Relaxed structures: Im-3m Cr(100) on Pm-3m BaZrO3(100)

2 cells of Cr(100) on 1 of BaZrO3(100), with [01-1] along [010]; the film is strained by +0.5% and +0.5% in the plane and −0.6% along its normal. The learned potential PET-MAD placed the film on the substrate, for up to three pairs of terminations. DFT then relaxed up to 6 Å on each side of the interface, with the rest of the substrate held and the rest of the film rigid, and the same atoms of each slab alone.

The interface (Ba5Cr16O15Zr5), relaxed in r2SCAN+rVV10:
41
Lattice="4.1947 0 0 0 4.1947 0 0 0 44.8" pbc="T T F"
O 2.089 2.092 6.833
Ba 0.007 0.002 6.983
Zr 2.098 2.097 8.875
O 4.193 2.091 8.9
O 2.095 4.192 8.9
O 2.097 2.096 11.025
Ba 0 4.194 11.048
O 2.097 0 13.115
O 0 2.097 13.115
Zr 2.097 2.097 13.115
Ba 0 0 15.212
O 2.097 2.097 15.212
O 2.097 0 17.31
O 0 2.097 17.31
Zr 2.097 2.097 17.31
Ba 0 0 19.407
O 2.097 2.097 19.407
O 2.099 0.001 21.509
O 0.001 2.099 21.51
Zr 2.098 2.099 21.498
Ba 0.002 0.003 23.63
O 2.099 2.1 23.601
O 2.1 0.004 25.69
O 0.002 2.103 25.69
Zr 2.1 2.102 25.67
Cr 2.102 0.007 27.73
Cr 0.002 2.101 27.73
Cr 0.004 0.006 29.149
Cr 2.101 2.104 29.107
Cr 2.101 0.007 30.642
Cr 0.004 2.104 30.642
Cr 0.004 0.007 32.111
Cr 2.101 2.104 32.1
Cr 2.101 0.007 33.589
Cr 0.004 2.104 33.589
Cr 0.004 0.007 35.056
Cr 2.101 2.104 35.056
Cr 2.101 0.007 36.523
Cr 0.004 2.104 36.523
Cr 0.004 0.007 37.99
Cr 2.101 2.104 37.99

The strained slab of Im-3m Cr(100) alone (Cr16), relaxed in r2SCAN+rVV10:
16
Lattice="4.1947 0 0 0 4.1947 0 0 0 24" pbc="T T F"
Cr 2.102 0.005 6.842
Cr 0.005 2.103 6.842
Cr 0.005 0.005 8.303
Cr 2.102 2.103 8.303
Cr 2.102 0.005 9.79
Cr 0.005 2.103 9.79
Cr 0.005 0.005 11.262
Cr 2.102 2.103 11.262
Cr 2.102 0.005 12.733
Cr 0.005 2.103 12.733
Cr 0.005 0.005 14.2
Cr 2.102 2.103 14.2
Cr 2.102 0.005 15.667
Cr 0.005 2.103 15.667
Cr 0.005 0.005 17.134
Cr 2.102 2.103 17.134
